Relaxed structures: amorphous SiO2/HfO2 with an oxide layer of 50% Ga and 50% Pr

Each slab has the added oxide between SiO2 below and HfO2 above. Learned potentials melted, quenched and relaxed it. DFT then relaxed only its middle, for up to 12 steps.

A slab (Ga4Hf24O108Pr4Si24), relaxed in r2SCAN:
164
Lattice="10.5 0 0 0 10.5 0 0 0 29" pbc="T T F"
O 5.676 0.878 5.291
O 5.989 3.707 5.423
O 4.788 8.552 5.507
O 7.83 5.786 5.699
O 5.156 6.067 6.054
O -0.001 6.681 6.146
Si 5.198 10.013 6.11
Si 5.959 2.256 6.173
Si 6.423 5.077 6.199
O 2.629 6.923 6.186
Si 4.192 7.309 6.413
O 8.448 8.192 6.547
O 2.158 2.069 6.568
O 1.403 4.589 6.563
Si 8.938 6.659 6.554
O 8.978 0.225 6.782
O 7.445 2.252 6.797
O 3.774 10.405 6.779
Si 1.363 6.176 6.886
O 10.113 2.678 7.089
O 6.44 9.789 7.132
Si 1.163 3.161 7.249
O 4.737 2.256 7.274
Si 8.029 9.513 7.339
Si 3.377 1.341 7.363
Si 8.837 1.728 7.394
O 6.666 4.734 7.794
O 4.245 7.67 8.011
O 8.926 6.031 8.064
O 1.363 6.406 8.514
O 6.693 7.176 8.634
Si 7.486 5.762 8.748
O 1.645 3.34 8.805
O 2.813 1.052 8.861
O 8.263 9.516 8.95
O 8.643 1.626 9.002
Si 5.213 7.354 9.251
Si 2.111 2.098 9.841
Si 1.06 7.261 9.877
O 1.069 8.887 9.873
Si 8.325 0.322 9.956
O 4.648 6.053 10.075
O 7.65 5.304 10.249
O 5.202 8.577 10.299
O 1.158 1.06 10.634
O 10.19 6.792 10.639
O 6.903 0.536 10.791
O 3.161 2.658 10.934
O 2.212 6.785 10.947
O 9.367 0.085 11.115
Si 1.412 9.994 11.089
Si 3.641 6.17 11.339
Si 7.227 5.654 11.771
O 2.809 9.608 11.757
O 6.69 7.191 11.931
Si 5.448 8.239 11.859
O 0.519 4.806 12.135
Si 10.095 6.157 12.124
O 6.246 4.494 12.207
O 3.477 4.837 12.159
Si 6.79 0.235 12.376
Si 3.345 3.26 12.402
O 4.206 7.302 12.41
O 0.512 9.689 12.48
O 8.613 5.683 12.614
O 5.618 9.606 12.691
Si 9.615 0.013 12.857
O 8.041 9.905 13.041
O 9.776 1.621 13.102
O 6.728 1.489 13.385
O 4.468 2.695 13.391
O 2.005 3.008 13.364
O 0.025 7.1 13.36
Ga 6.265 3.27 13.524
Pr 2.142 8.233 13.548
Si 1.055 4.335 13.583
O 1.959 5.466 14.281
O 10.314 4.049 14.59
O 9.774 10.069 14.629
Ga 9.801 2.268 14.767
O 6.972 4.308 14.884
O 2.313 9.932 15.257
Pr 9.451 6.302 15.396
O 3.792 7.438 15.39
Pr 3.29 1.868 15.486
Pr 7.335 10.264 15.534
O 4.894 0.164 15.652
O 8.316 1.935 15.766
O 4.112 4.307 15.793
O 0.695 1.718 15.947
Ga 0.589 10.297 15.859
O 7.879 7.949 16.023
Hf 2.76 5.779 16.096
O 1.04 7.083 16.134
Ga 5.828 4.685 16.209
Hf 4.024 9.068 16.454
O 1.924 4.239 17.378
O 10.388 9.528 17.409
O 6.119 6.047 17.485
Hf 7.977 2.536 17.631
O 6.196 3.492 17.611
O 9.479 4.085 17.554
O 5.806 8.903 17.572
O 2.628 1.537 17.689
O 2.592 9.241 17.813
O 7.135 0.723 17.877
O 9.47 6.891 17.854
Hf 7.451 7.598 17.937
Hf 0.878 2.47 18.024
O 2.904 6.595 18.019
Hf 1.034 7.752 18.074
O 9.558 1.564 18.374
Hf 6.199 4.779 19.211
Hf 2.451 5.028 19.219
Hf 9.521 5.252 19.209
Hf 5.965 10.217 19.241
Hf 9.843 10.3 19.25
Hf 2.869 0.127 19.295
O 4.604 1.092 19.316
O 1.028 0.99 19.541
O 7.682 6.203 19.48
O 0.805 6.257 19.457
O 7.925 9.102 19.496
O 7.844 3.618 19.66
O 0.833 3.729 19.69
O 4.298 4.247 19.651
O 0.77 8.93 19.76
O 4.346 9.071 19.797
O 2.604 4.932 21.361
O 6.101 4.935 21.361
O 9.595 4.936 21.362
O 2.603 10.182 21.362
O 6.102 10.186 21.363
O 9.595 10.187 21.363
O 2.607 2.406 21.553
O 6.107 2.409 21.559
O 9.607 2.41 21.559
O 2.608 7.657 21.555
O 6.108 7.659 21.559
O 9.606 7.661 21.559
Hf 0.857 3.523 21.846
Hf 4.357 3.524 21.846
Hf 7.855 3.526 21.849
Hf 0.857 8.773 21.846
Hf 4.358 8.773 21.847
Hf 7.856 8.776 21.85
Hf 2.607 0.937 22.946
Hf 6.107 0.938 22.949
Hf 9.606 0.94 22.948
Hf 2.607 6.186 22.944
Hf 6.107 6.186 22.948
Hf 9.606 6.189 22.947
O 0.854 4.894 23.314
O 4.357 4.893 23.317
O 7.852 4.896 23.321
O 0.854 10.144 23.316
O 4.357 10.143 23.318
O 7.852 10.147 23.323
O 0.859 2.085 23.372
O 4.355 2.085 23.373
O 7.858 2.088 23.374
O 0.859 7.334 23.372
O 4.356 7.335 23.373
O 7.858 7.337 23.375

A slab (Ga4Hf24O108Pr4Si24), relaxed in r2SCAN:
164
Lattice="10.5 0 0 0 10.5 0 0 0 29" pbc="T T F"
O 1.223 1.496 5.297
O 0.797 4.043 5.29
O 8.543 4.627 5.266
O 10.306 6.548 5.287
O 5.775 4.204 5.526
O 3.434 2.932 5.581
O 0.224 9.252 5.625
Si 10.056 5 5.77
Si 1.808 2.898 5.905
Si 1.114 0.074 6.078
Si 7.151 4.893 6.089
O 6.842 6.506 6.122
O 2.092 7.518 6.118
O 2.669 10.062 6.131
Si 0.482 7.724 6.17
O 4.549 8.046 6.428
Si 4.738 3.371 6.484
Si 3.081 8.616 6.765
Si 5.918 7.465 7.059
O 5.706 2.26 7.254
O 0.391 0.531 7.446
O 10.038 4.964 7.401
O 1.788 3.089 7.543
O 7.397 4.171 7.536
O 6.677 8.809 7.54
O 8.363 1.619 7.631
O 4.088 4.281 7.68
O 0.072 7.45 7.745
Si 7.131 2.637 8.021
Si 9.507 0.617 8.254
O 2.691 8.867 8.331
Si 2.647 4.184 8.415
O 1.87 5.605 8.405
Si 0.286 5.98 8.426
O 5.611 6.534 8.351
O 8.942 9.605 8.358
Si 7.537 9.067 8.886
O 7.777 7.534 9.462
O 6.973 2.657 9.618
O 9.895 1.185 9.731
Si 1.997 8.586 9.747
Si 6.434 6.63 9.75
O 2.988 3.703 9.904
O 10.159 5.905 9.903
O 6.667 9.815 10.05
O 1.125 9.837 10.17
O 6.749 5.195 10.341
O 2.1 7.33 10.586
Si 0.498 0.694 10.814
Si 7.288 3.743 10.788
O 5.584 7.498 10.816
O 8.907 3.871 10.947
O 1.771 1.686 10.996
Si 2.225 3.211 11.218
Si 10.072 4.933 11.185
O 0.926 4.123 11.431
Si 6.089 8.949 11.365
O 4.744 9.592 12.037
O 6.704 3.274 12.175
O 10.319 0.521 12.261
O 7.267 8.843 12.428
O 3.185 3.403 12.514
O 9.857 5.744 12.611
O 3.518 7.487 13.129
O 2.249 9.723 13.113
Si 3.707 9.103 13.191
O 4.697 1.471 13.532
Ga 0.93 0.286 13.707
Si 3.464 2.413 13.817
Pr 6.915 1.932 13.88
O 1.587 4.965 14.14
Si 0.038 5.436 14.069
Hf 3.415 5.882 14.133
Pr 8.576 8.262 14.122
O 1.981 1.768 14.27
O 5.313 5.665 14.328
O 4.3 9.396 14.739
O 0.004 6.899 14.796
O 9.843 4.252 14.914
O 10.197 10.118 14.902
O 7.457 10.183 15.003
O 3.75 3.471 15.081
O 7.531 6.62 15.314
O 6.888 3.93 15.413
Si 6.386 5.556 15.499
Ga 5.756 10.189 15.695
O 2.993 6.851 15.855
O 5.631 1.486 15.983
O 8.857 2.08 15.959
Pr 1.458 3.267 16.149
Ga 8.614 3.85 16.256
Ga 1.064 6.936 16.305
Hf 8.983 0.175 16.421
Hf 3.333 8.871 16.594
Hf 5.215 3.164 16.841
O 1.272 8.612 16.938
O 5.649 5.323 16.987
O 5.551 8.917 16.975
O 1.024 5.335 17.103
O 3.172 0.209 17.259
O 8.788 8.7 17.284
O 3.419 3.8 17.637
O 8.663 5.111 17.552
O 7.349 0.318 17.845
O 10.371 0.354 17.918
O 0.219 3.122 18.214
O 6.78 3.149 18.184
O 3.546 8.417 18.527
Hf 7.044 8.791 18.476
Hf 10.46 8.859 18.736
O 4.77 1.761 18.915
Hf 7.08 5.089 18.947
Hf 10.496 5.07 18.922
Pr 3.75 6.226 18.911
O 0.378 6.997 18.95
O 6.374 6.972 18.933
Hf 3.479 10.427 19.192
Hf 6.852 1.383 19.386
Hf 0.042 1.56 19.455
O 2.136 1.656 19.512
Hf 3.404 3.107 19.491
O 5.536 9.914 19.729
O 8.675 1.919 19.829
O 5.143 4.475 19.798
O 1.921 4.578 19.804
O 8.719 9.298 19.786
O 1.578 9.688 19.794
O 8.766 4.695 19.922
O 0.017 0.582 21.45
O 3.523 0.579 21.445
O 7.028 0.579 21.445
O 0.026 5.834 21.459
O 3.532 5.834 21.45
O 7.027 5.832 21.454
O 0.024 3.308 21.648
O 3.527 3.305 21.636
O 7.026 3.304 21.645
O 3.523 8.553 21.644
O 7.026 8.551 21.646
O 0.022 8.554 21.651
Hf 1.777 4.424 21.934
Hf 5.277 4.423 21.933
Hf 8.774 4.424 21.94
Hf 1.773 9.671 21.933
Hf 5.275 9.667 21.927
Hf 8.773 9.671 21.934
Hf 0.023 1.836 23.034
Hf 3.525 1.836 23.026
Hf 7.024 1.831 23.031
Hf 0.024 7.087 23.044
Hf 3.526 7.085 23.037
Hf 7.024 7.084 23.04
O 1.772 0.544 23.401
O 5.275 0.54 23.396
O 8.77 0.541 23.407
O 1.783 5.792 23.409
O 5.276 5.79 23.41
O 8.774 5.791 23.416
O 1.778 2.984 23.456
O 5.272 2.982 23.457
O 8.772 2.983 23.464
O 1.774 8.235 23.464
O 5.274 8.233 23.46
O 8.772 8.235 23.468

A slab (Ga4Hf24O108Pr4Si24), relaxed in r2SCAN:
164
Lattice="10.5 0 0 0 10.5 0 0 0 29" pbc="T T F"
O 4.267 8.167 5.224
O 5.078 5.465 5.278
O 4.216 2.88 5.353
O 3.462 0.288 5.467
O 1.594 2.156 5.746
O 9.48 2.924 5.664
O 6.843 3.628 5.717
Si 5.203 6.975 5.903
O 1.657 8.867 5.863
Si 3.172 1.799 6.023
Si 5.261 3.991 5.978
O 6.788 7.422 6.006
Si 3.259 9.254 5.974
O 10.28 0.239 6.099
O 8.656 5.58 6.187
O 9.494 8.159 6.235
Si 0.085 1.847 6.295
Si 8.335 3.964 6.291
Si 0.212 9.227 6.587
Si 8.275 7.118 6.667
O 4.516 6.729 7.343
O 3.715 9.208 7.545
O 3.427 1.845 7.634
O 4.916 3.97 7.59
O 0.013 2.103 7.897
O 8.313 3.641 7.872
O 0.502 9.185 8.205
O 8.092 7.309 8.288
Si 3.869 7.798 8.343
Si 4.4 2.756 8.563
Si 9.313 2.744 8.765
O 2.362 7.375 8.771
O 5.733 1.923 8.958
Si 1.032 8.142 9.35
O 8.366 1.624 9.491
O 10.38 7.007 9.531
O 4.886 7.873 9.577
O 10.001 3.837 9.693
Si 8.787 7.19 9.75
O 3.591 3.206 9.87
Si 6.905 2.035 10.077
O 8.161 5.949 10.587
O 7.106 3.544 10.666
O 8.589 8.541 10.667
O 1.263 8.924 10.764
O 4.212 10.005 10.936
Si 4.833 8.517 11.023
Ga 0.507 4.231 11.08
O 6.458 1.089 11.299
Si 3.201 3.089 11.44
Si 7.987 4.624 11.486
O 1.356 5.721 11.62
O 1.626 2.959 11.673
O 6.262 8.505 11.712
O 3.848 7.725 12.034
Si 7.816 8.7 12.089
O 3.749 1.749 12.185
O 4.011 4.236 12.215
O 9.437 4.175 12.158
Si 3.804 0.17 12.351
Si 1.106 9.163 12.381
O 10.337 10.031 12.842
Si 6.52 0.822 12.902
O 7.204 4.826 12.884
O 2.447 10.007 12.905
O 7.79 10.211 12.859
Si 1.443 6.176 13.149
O 8.235 7.582 13.15
O 0.976 7.739 13.161
O 5.121 0.036 13.389
O 5.426 6.24 13.532
Si 4.134 7.167 13.512
O 6.505 2.288 13.596
Hf 5.352 3.99 13.636
O 2.902 6.196 13.882
Ga 9.699 4.077 14.019
O 0.741 5.104 14.188
Hf 9.395 0.325 14.444
O 9.35 2.327 14.369
Hf 7.288 6.324 14.435
O 4.255 8.217 14.746
O 4.245 3.138 15.119
O 8.809 5.248 15.126
O 7.488 0.462 15.243
O 0.701 0.498 15.405
O 6.158 4.758 15.421
O 7.09 8.024 15.587
Pr 2.065 2.391 15.658
O 9.596 9.156 15.898
O 1.676 7.935 16.011
Pr 7.43 2.73 16.201
Ga 3.385 7.335 16.169
Pr 5.567 9.96 16.166
O 0.25 3.436 16.533
Si 8.305 8.465 16.575
Ga 4.557 4.24 16.706
O 3.365 5.65 16.775
Pr 0.155 5.887 16.777
Hf 1.062 9.624 16.79
O 2.772 0.366 17.104
O 4.365 8.287 17.429
O 8.725 7.198 17.48
O 9.03 1.353 17.647
O 3.078 3.24 17.564
O 7.562 9.383 17.679
O 6.277 1.151 17.793
O 8.528 4.287 17.812
O 5.873 3.874 17.965
Hf 10.044 3.011 18.382
O 0.802 7.666 18.405
O 0.847 10.278 18.745
O 0.713 4.789 18.763
Hf 7.715 0.63 18.967
Hf 2.611 0.908 19.104
O 6.144 6.402 19.081
O 1.191 2.312 19.276
Hf 2.512 4.172 19.259
Hf 7.21 4.544 19.267
Hf 4.558 7.731 19.288
Hf 7.666 7.777 19.301
O 6.041 9.008 19.608
O 8.388 2.55 19.8
O 3.459 5.976 19.832
O 3.082 9.362 19.825
O 3.623 2.447 19.926
O 8.565 6.022 19.912
Hf 0.801 8.678 19.91
O 9.045 9.317 19.87
O 2.116 0.722 21.476
O 7.365 0.719 21.477
O 2.116 4.22 21.478
O 7.363 4.221 21.478
O 2.115 7.721 21.476
O 7.366 7.717 21.476
O 4.643 0.721 21.677
O 9.896 0.718 21.676
O 4.643 4.223 21.677
O 9.893 4.215 21.677
O 4.644 7.721 21.675
O 9.894 7.718 21.674
Hf 3.533 2.472 21.961
Hf 8.782 2.466 21.962
Hf 3.532 5.972 21.962
Hf 8.783 5.967 21.961
Hf 3.533 9.47 21.961
Hf 8.784 9.469 21.961
Hf 0.872 0.716 23.064
Hf 6.118 0.719 23.064
Hf 0.869 4.215 23.064
Hf 6.118 4.221 23.065
Hf 0.868 7.717 23.063
Hf 6.121 7.719 23.063
O 2.167 2.468 23.434
O 7.413 2.468 23.433
O 2.167 5.971 23.435
O 7.417 5.972 23.436
O 2.167 9.468 23.434
O 7.416 9.472 23.433
O 4.973 2.473 23.489
O 10.226 2.466 23.489
O 4.976 5.973 23.488
O 10.226 5.967 23.486
O 4.975 9.469 23.488
O 10.226 9.467 23.488

A slab (Ga4Hf24O108Pr4Si24), relaxed in r2SCAN:
164
Lattice="10.5 0 0 0 10.5 0 0 0 29" pbc="T T F"
O 6.141 0.869 5.187
O 4.824 8.987 5.308
O 6.362 3.542 5.414
O 5.346 5.989 5.365
O 8.602 1.873 5.474
O 3.577 0.885 5.808
Si 7.016 2.098 5.814
Si 4.957 0.007 5.915
O 0.947 1.643 5.948
O 10.083 3.88 5.937
O 1.465 5.712 6.042
O 9.335 6.486 5.998
Si 5.143 7.518 5.975
Si 9.977 2.309 6.283
Si 5.979 4.816 6.344
Si 10.425 5.354 6.494
O 6.708 7.78 6.456
Si 2.174 0.802 6.628
O 1.809 9.721 6.6
O 3.753 7.246 6.838
Si 7.979 6.825 6.874
O 7.331 5.355 7.063
Si 2.366 6.455 7.192
O 6.782 2.084 7.427
O 5.356 10.391 7.513
O 5.014 4.557 7.624
O 1.222 7.476 7.738
O 9.706 1.882 7.83
Si 1.21 9.049 7.947
O 10.347 5.186 8.109
O 2.41 1.189 8.224
O 8.545 7.534 8.193
O 10.334 9.829 8.223
Si 6.513 0.741 8.284
O 2.702 5.34 8.319
O 7.905 10.429 8.303
Si 9.359 0.531 8.664
Si 4.13 4.897 8.94
O 2.16 9.229 9.313
O 3.712 3.385 9.461
Si 2.769 2.075 9.572
Si 10.348 5.31 9.73
Si 8.279 7.247 9.748
O 6.214 1.176 9.795
O 7.344 5.955 10.012
O 4.801 8.912 9.976
O 4.754 5.794 10.067
O 9.44 0.608 10.277
O 9.236 4.196 10.261
O 9.75 6.799 10.299
O 1.381 2.444 10.407
O 7.514 8.486 10.422
O 3.58 1.045 10.485
O 1.211 5.212 10.501
Si 3.238 8.991 10.494
O 6.623 3.578 10.722
Si 7.801 4.679 10.89
Si 6.343 2.046 11.13
O 3.022 7.441 11.082
Si 6.026 8.703 11.061
Si 4.337 6.476 11.476
Si 9.102 0.714 11.829
O 5.596 7.379 11.924
O 3.111 9.78 11.929
O 7.758 1.686 12.014
Si 1.169 2.507 12.02
O 6.109 9.978 11.964
Si 3.691 0.87 12.171
O 5.151 1.845 12.199
O 10.279 1.671 12.453
O 8.072 4.972 12.464
Pr 1.574 6.014 12.534
O 3.744 5.526 12.596
O 2.433 1.806 12.702
O 0.79 3.846 12.864
O 8.915 10.013 12.876
Pr 9.064 3.477 13.709
O 4.144 0.464 13.828
Pr 6.535 0.318 13.94
O 0.776 7.556 14.428
O 6.911 8.439 14.552
O 7.29 2.354 14.691
Pr 9.145 8.577 14.698
O 3.817 8.024 15.013
Ga 3.532 9.903 15.069
O 2.147 5.423 15.652
Ga 5.585 8.104 15.661
Hf 2.081 7.336 15.856
O 8.751 10.362 16.04
O 8.67 4.237 16.127
O 5.2 10.05 16.088
Ga 7.015 3.299 16.155
O 2.131 9.745 16.269
O 5.516 4.185 16.548
O 8.572 7.142 17.093
O 5.944 7.257 17.212
Ga 1.909 5.113 17.438
O 0.626 6.66 17.544
O 3.39 6.852 17.618
O 3.699 1.576 17.681
O 7.128 1.964 17.664
Hf 9.212 5.293 17.709
Hf 8.762 0.235 17.91
Hf 5.462 0.401 17.903
O 0.228 1.06 17.907
O 0.521 4.017 17.926
Hf 2.135 0.239 18.011
Hf 5.138 5.452 17.959
O 3.273 4.398 18.382
O 7.227 5.195 18.386
O 6.954 9.664 18.377
Hf 7.45 7.658 18.64
O 4.051 9.731 18.666
O 9.345 9.077 18.792
O 1.696 9.158 19.118
Hf 0.075 2.586 19.284
Hf 3.833 2.77 19.346
Hf 0.252 7.737 19.292
Hf 3.554 7.902 19.316
Hf 7.2 3.193 19.397
O 9.059 3.945 19.363
O 5.395 4.064 19.567
O 5.491 1.514 19.733
O 8.858 1.48 19.727
O 1.995 1.73 19.723
O 9.046 6.638 19.702
O 5.371 6.928 19.676
O 1.965 6.688 19.873
O 0.202 2.678 21.424
O 3.696 2.68 21.422
O 7.204 2.677 21.421
O 0.201 7.927 21.419
O 3.696 7.929 21.419
O 7.204 7.928 21.416
O 0.205 0.151 21.613
O 3.704 0.154 21.613
O 7.205 0.152 21.614
O 0.207 5.399 21.615
O 3.704 5.403 21.614
O 7.206 5.401 21.608
Hf 1.954 1.272 21.906
Hf 5.455 1.269 21.905
Hf 8.956 1.269 21.906
Hf 1.954 6.52 21.905
Hf 5.456 6.519 21.9
Hf 8.957 6.518 21.901
Hf 0.205 3.934 23.008
Hf 3.704 3.937 23.005
Hf 7.206 3.935 23.001
Hf 0.204 9.182 23.003
Hf 3.703 9.186 23.003
Hf 7.205 9.182 23.002
O 1.953 2.644 23.378
O 5.454 2.645 23.373
O 8.955 2.642 23.377
O 1.957 5.086 23.435
O 5.457 5.085 23.428
O 8.954 5.085 23.43
O 1.952 7.894 23.374
O 5.454 7.893 23.368
O 8.954 7.89 23.371
O 1.955 10.335 23.433
O 5.454 10.333 23.431
O 8.955 10.332 23.433

A slab (Ga4Hf24O108Pr4Si24), relaxed in r2SCAN:
164
Lattice="10.5 0 0 0 10.5 0 0 0 29" pbc="T T F"
O 1.266 4.502 5.179
O 0.423 7.21 5.288
O 9.204 5.132 5.356
O 2.024 1.841 5.505
O 6.231 4.824 5.544
O 7.524 7.031 5.613
O 1.295 9.807 5.573
Si 0.225 5.643 5.744
O 9.134 9.117 5.728
O 6.347 9.361 5.694
O 3.734 3.728 5.888
Si 2.143 3.384 6.008
Si 7.704 5.474 5.951
Si 0.193 8.676 6.013
O 3.873 10.435 6.096
Si 2.305 0.413 6.238
Si 7.675 8.526 6.175
Si 4.957 4.532 6.573
Si 5.14 9.681 6.77
O 4.251 5.845 7.211
O 0.579 5.734 7.338
O 7.866 5.01 7.499
O 4.654 8.32 7.509
O 1.551 3.405 7.55
O 0.396 8.59 7.604
O 2.048 0.667 7.822
O 5.615 3.677 7.79
O 7.579 8.41 7.8
O 5.914 10.472 7.971
O 7.849 2.363 8.239
Si 7.139 3.821 8.319
Si 4.088 7.032 8.299
Si 1.022 4.642 8.462
O 10.341 1.283 8.647
O 2.556 7.418 8.649
Si 7.001 9.549 8.794
Si 1.189 8.236 8.953
O 8.298 10.44 9.145
Si 1.231 0.673 9.17
Si 8.829 1.454 9.161
O 10.209 4.619 9.418
O 2.253 4.863 9.49
O 7.239 4.211 9.835
O 4.847 6.888 9.762
O 1.287 9.633 9.775
O 0.279 7.217 9.939
O 1.953 1.62 10.222
O 6.237 9.505 10.261
O 9.027 2.099 10.61
Si 10.197 5.802 10.557
O 4.584 1.266 10.82
Si 2.309 4.799 11.121
O 8.72 5.856 11.221
Si 5.763 0.191 11.347
Si 3.109 1.804 11.341
Si 7.443 4.805 11.293
Si 4.793 6.45 11.364
O 5.963 5.372 11.539
O 3.003 3.433 11.608
O 3.227 6.043 11.562
O 0.814 5.265 11.661
O 7.037 1.083 11.836
Si 8.297 2.091 12.049
O 7.762 3.619 12.331
O 5.162 9.917 12.599
O 2.681 1.021 12.668
O 4.957 7.169 12.834
O 9.413 1.782 13.136
Pr 1.623 8.011 13.491
O 9.75 7.875 13.617
Ga 3.906 0.151 13.683
O 7.126 6.019 13.972
Si 5.53 6.175 14.052
O 4.775 4.708 14.187
O 2.098 6.118 14.58
Ga 9.032 9.211 14.619
O 3.165 9.284 14.601
O 7.992 0.257 14.815
O 4.746 1.373 14.791
Ga 9.526 1.493 14.922
Pr 9.078 5.957 15.023
O 10.488 10.342 15.1
Hf 4.337 3.327 15.509
O 5.186 6.88 15.498
O 9.428 3.052 15.924
O 1.001 7.939 15.858
Hf 6.393 0.831 15.951
O 6.441 2.888 15.959
O 2.409 3.147 16.049
Si 1.647 6.432 16.094
O 8.867 8.158 16.218
O 6.385 9.312 16.362
O 0.523 5.345 16.575
Pr 4.103 8.816 16.67
O 7.567 5.367 16.905
Ga 5.753 5.812 16.901
Hf 0.385 9.565 17.026
O 4.602 4.44 17.192
O 2.788 6.784 17.224
O 0.143 1.087 17.433
Hf 0.999 3.37 17.417
Hf 7.808 3.391 17.41
O 4.995 0.77 17.467
O 2.276 10.104 17.45
O 7.714 1.225 17.616
Hf 7.549 8.438 17.744
O 5.809 7.201 18.133
O 9.207 9.564 18.479
O 9.516 3.151 18.615
O 2.263 2.218 18.708
O 1.978 4.767 18.699
O 0.858 8.289 18.691
O 6.329 3.077 18.88
Hf 6.085 1.069 19.139
Hf 9.442 1.189 19.052
O 6.331 9.469 19.078
Hf 2.237 6.723 19.203
Hf 2.465 0.336 19.268
Pr 3.947 3.714 19.41
O 3.598 8.644 19.358
O 8.124 7.39 19.544
Hf 5.332 7.984 19.931
Hf 9.821 8.172 20.048
O 0.598 0.446 20.115
O 4.239 0.975 20.119
O 4.119 6.134 20.098
O 7.798 0.831 20.216
O 0.52 6.497 20.253
O 5.917 4.449 21.773
O 2.414 4.457 21.77
O 9.414 4.452 21.77
O 2.409 9.703 21.769
O 5.915 9.7 21.775
O 9.405 9.703 21.773
O 2.414 1.727 21.971
O 5.914 1.724 21.978
O 9.412 1.728 21.974
O 2.412 6.979 21.955
O 5.911 6.973 21.963
O 9.409 6.977 21.959
Hf 0.66 5.862 22.248
Hf 0.661 0.613 22.259
Hf 4.162 0.613 22.265
Hf 7.663 0.61 22.266
Hf 4.16 5.86 22.253
Hf 7.661 5.858 22.253
Hf 2.41 8.443 23.349
Hf 2.414 3.199 23.355
Hf 5.916 3.195 23.36
Hf 9.416 3.198 23.358
Hf 5.912 8.441 23.353
Hf 9.41 8.442 23.352
O 0.663 4.488 23.721
O 4.161 4.486 23.725
O 7.666 4.486 23.728
O 0.657 9.732 23.724
O 4.157 9.731 23.727
O 7.66 9.73 23.733
O 0.665 2.047 23.787
O 4.163 2.047 23.792
O 7.665 2.045 23.794
O 0.662 7.292 23.775
O 4.158 7.291 23.779
O 7.661 7.289 23.78

A slab (Ga4Hf24O108Pr4Si24), relaxed in r2SCAN:
164
Lattice="10.5 0 0 0 10.5 0 0 0 29" pbc="T T F"
O 4.432 2.27 5.158
O 1.666 3.479 5.275
O 6.175 0.134 5.444
O 9.395 3.806 5.503
O 7.003 2.709 5.576
O 8.606 9.774 5.827
Si 5.783 1.675 5.886
Si 3.135 2.977 5.891
O 7.207 5.324 6.118
O 6.801 7.912 6.1
Si 0.353 3.848 6.227
Si 7.929 3.869 6.229
O 0.163 8.031 6.15
Si 7.053 9.508 6.27
O 0.58 0.2 6.384
O 3.737 4.37 6.456
O 2.503 6.864 6.603
Si 10.016 9.482 6.567
O 0.433 5.36 6.843
O 2.725 1.775 6.897
Si 6.63 6.561 7.005
Si 0.928 6.899 7.056
Si 3.577 5.791 7.202
O 5.041 6.431 7.294
Si 1.262 1.297 7.387
O 0.365 2.667 7.373
O 5.627 1.62 7.52
O 8.175 3.65 7.816
O 6.676 9.743 7.843
O 9.646 9.429 8.135
O 7.392 6.573 8.45
Si 6.426 0.661 8.578
O 2.892 5.455 8.634
O 0.65 7.372 8.612
O 1.536 0.612 8.815
O 7.923 1.244 8.84
Si 8.069 2.836 9.178
Si 10.347 8.541 9.355
O 6.614 3.25 9.773
O 5.683 0.299 9.926
O 4.763 6.729 9.908
Si 6.404 6.891 9.898
Si 3.589 5.572 10.131
O 9.244 3.179 10.183
O 1.125 9.098 10.232
Si 1.571 0.12 10.331
O 6.571 8.405 10.523
O 9.282 8.434 10.567
O 4.496 4.334 10.722
O 6.849 5.644 10.931
O 3.014 0.165 11.036
Si 6.081 4.12 11.009
Si 6.422 9.933 11.088
O 0.311 0.788 11.182
O 2.361 5.731 11.169
O 7.803 0.115 11.617
Ga 10.152 2.574 11.578
Ga 9.514 9.872 11.699
O 1.193 3.399 11.986
Si 1.269 5.021 12.199
O 10.294 5.64 12.164
O 5.454 0.09 12.295
O 6.502 3.373 12.378
Si 3.832 10.273 12.378
O 3.921 8.713 12.741
O 9.17 2.052 13.07
Pr 8.276 6.081 13.126
O 6.505 7.68 13.171
Hf 7.214 1.663 13.411
O 10.116 9.81 13.389
O 3.098 0.699 13.492
O 1.893 5.185 13.719
Si 5.034 7.924 13.72
O 4.254 6.495 13.864
O 7.503 10.395 14.382
Pr 0.661 1.039 14.531
Si 2.866 6.11 14.601
O 9.215 7.511 14.638
Ga 8.907 9.268 14.783
O 5.296 1.046 14.898
Si 3.699 1.147 14.993
O 7.413 2.759 15.065
O 8.964 4.906 15.123
O 3.025 2.6 15.221
O 2.006 7.376 15.171
O 5.044 8.704 15.178
O 10.067 2.639 15.848
Si 8.655 3.479 15.764
Ga 6.235 10.115 15.803
O 2.867 0.107 15.945
O 3.349 5.423 15.994
O 9.847 10.3 16.075
Pr 10.496 6.439 16.207
O 7.543 8.823 16.529
Hf 3.308 3.674 16.987
Pr 3.48 7.99 16.958
O 7.087 0.838 17.131
O 8.374 3.483 17.431
O 1.209 4.498 17.407
O 4.527 1.98 17.46
O 5.298 4.301 17.5
O 1.833 2.092 17.67
O 8.635 6.152 17.838
O 4.772 9.818 17.814
Hf 8.745 10.313 17.791
Hf 0.015 2.773 17.89
Hf 6.405 2.619 17.98
O 5.364 6.932 17.976
Hf 3.081 0.618 18.051
O 1.512 6.958 18.101
Hf 7.236 7.572 18.095
O 9.727 8.631 18.367
O 2.115 9.408 18.424
O 9.813 1.138 18.777
O 3.31 4.163 19.041
O 7.262 9.261 19.168
Hf 1.626 5.267 19.33
Hf 5.077 5.348 19.284
Hf 0.814 8.324 19.379
O 6.783 3.98 19.504
O 10.324 3.961 19.511
Hf 8.518 4.969 19.459
Hf 5.59 10.299 19.559
O 6.612 1.424 19.712
O 3.694 0.885 19.893
O 3.358 6.491 19.933
O 6.998 6.456 19.908
O 10.463 6.524 19.997
O 1.652 5.173 21.544
O 5.152 5.176 21.542
O 8.661 5.175 21.544
O 1.654 10.423 21.543
O 5.155 10.427 21.543
O 8.661 10.423 21.544
O 1.653 2.452 21.739
O 5.15 2.454 21.736
O 8.651 2.452 21.741
O 1.65 7.701 21.743
O 5.149 7.703 21.74
O 8.647 7.701 21.742
Hf 3.401 1.34 22.027
Hf 6.899 1.342 22.028
Hf 10.402 1.338 22.027
Hf 3.399 6.591 22.029
Hf 6.898 6.59 22.03
Hf 10.399 6.588 22.03
Hf 1.653 3.925 23.128
Hf 5.15 3.926 23.127
Hf 8.654 3.925 23.128
Hf 1.651 9.176 23.129
Hf 5.15 9.176 23.128
Hf 8.651 9.175 23.129
O 3.4 5.221 23.501
O 6.902 5.219 23.499
O 10.403 5.22 23.503
O 3.4 10.471 23.5
O 6.902 10.47 23.498
O 10.402 10.469 23.501
O 3.403 2.779 23.553
O 6.899 2.78 23.552
O 10.402 2.779 23.551
O 3.401 8.031 23.554
O 6.896 8.029 23.556
O 10.398 8.029 23.553
